Relaxed surfaces of UB2O6 (C2/c)

Miller indices refer to the conventional cell with roughly a = 12.5 Å, b = 4.2 Å, c = 10.4 Å, beta = 122.2°. A slab's termination, or an adsorbate's site, needn't be the most stable one. Unless it was free, the lattice is the bulk crystal's, which may come from another functional.

A (001) slab (8 B, 24 O and 4 U atoms), relaxed in r2SCAN+rVV10:
36
Lattice="4.1693 0 0 -2.0847 6.2553 0 0 0 31.8491" pbc="T T F"
O -0.987 4.109 7.735
O 2.888 1.522 9.313
O 1.047 5.36 9.445
B 3.591 0.346 9.453
O 0.804 0.444 9.502
B 1.517 1.62 9.473
U -0.968 4.115 9.492
O 1.053 2.854 9.571
O -0.989 4.124 11.268
O 3.061 0.688 11.994
O 1.27 4.343 13.641
O 1.016 1.926 13.684
U 3.036 0.677 13.769
B 0.559 3.17 13.776
B 2.646 4.437 13.784
O -0.815 3.265 13.936
O -1.066 5.683 13.851
O 3.057 0.665 15.542
O 1.113 3.409 16.307
O 0.815 0.81 17.913
O -1.018 4.647 17.998
B 3.61 0.904 18.073
U 1.133 3.398 18.08
B -0.561 5.893 18.065
O 3.153 2.149 18.166
O 0.815 5.987 18.208
O 1.108 3.387 19.855
O -1.096 6.206 20.581
O 3.116 1.221 22.279
O -0.804 3.631 22.347
B 2.653 2.455 22.376
B 0.579 3.729 22.397
O 1.037 4.97 22.404
U -1.117 6.215 22.357
O 1.281 2.552 22.536
O -1.098 6.221 24.114

A (001) slab (12 B, 36 O and 6 U atoms), relaxed in r2SCAN+rVV10 with the first 20 atoms held:
54
Lattice="4.1693 0 0 -2.0847 6.2553 0 0 0 40.4376" pbc="T T F"
O 3.047 0.655 15.551
O 1.122 3.42 16.298
O 0.825 0.832 17.926
O -1.007 4.669 17.979
B 3.619 0.926 18.081
U 1.144 3.42 18.072
B -0.55 5.914 18.062
O 3.162 2.17 18.164
O 0.825 6.008 18.217
O 1.122 3.419 19.845
O -1.122 6.184 20.593
O -0.825 3.596 22.22
O 3.091 1.178 22.273
B 2.635 2.422 22.357
B 0.55 3.69 22.375
U -1.144 6.184 22.366
O 1.26 2.517 22.512
O 1.007 4.934 22.459
O -1.122 6.183 24.139
O 3.207 2.693 24.887
O -0.995 4.103 7.738
O 2.88 1.513 9.317
B 3.583 0.337 9.456
O 0.796 0.435 9.506
B 1.508 1.611 9.476
U -0.976 4.106 9.495
O 1.04 5.351 9.45
O 1.044 2.845 9.571
O -0.997 4.113 11.271
O 3.057 0.69 12.003
O 1.264 4.341 13.642
O 1.01 1.923 13.694
U 3.03 0.674 13.777
B 0.553 3.168 13.781
B 2.64 4.434 13.787
O -0.82 3.263 13.941
O -1.073 5.681 13.855
O 2.905 0.086 26.497
O 1.073 3.923 26.583
B 1.531 0.18 26.657
O 1.074 1.425 26.744
U 3.224 2.674 26.66
B 1.53 5.169 26.651
O -1.264 5.263 26.795
O 3.197 2.658 28.435
O 0.997 5.49 29.166
O 1.041 0.503 30.866
O 1.289 2.913 30.932
U 0.976 5.497 30.942
B 0.577 1.737 30.962
B 2.671 3.011 30.982
O -1.04 4.252 30.987
O 3.374 1.835 31.121
O 0.995 5.501 32.7
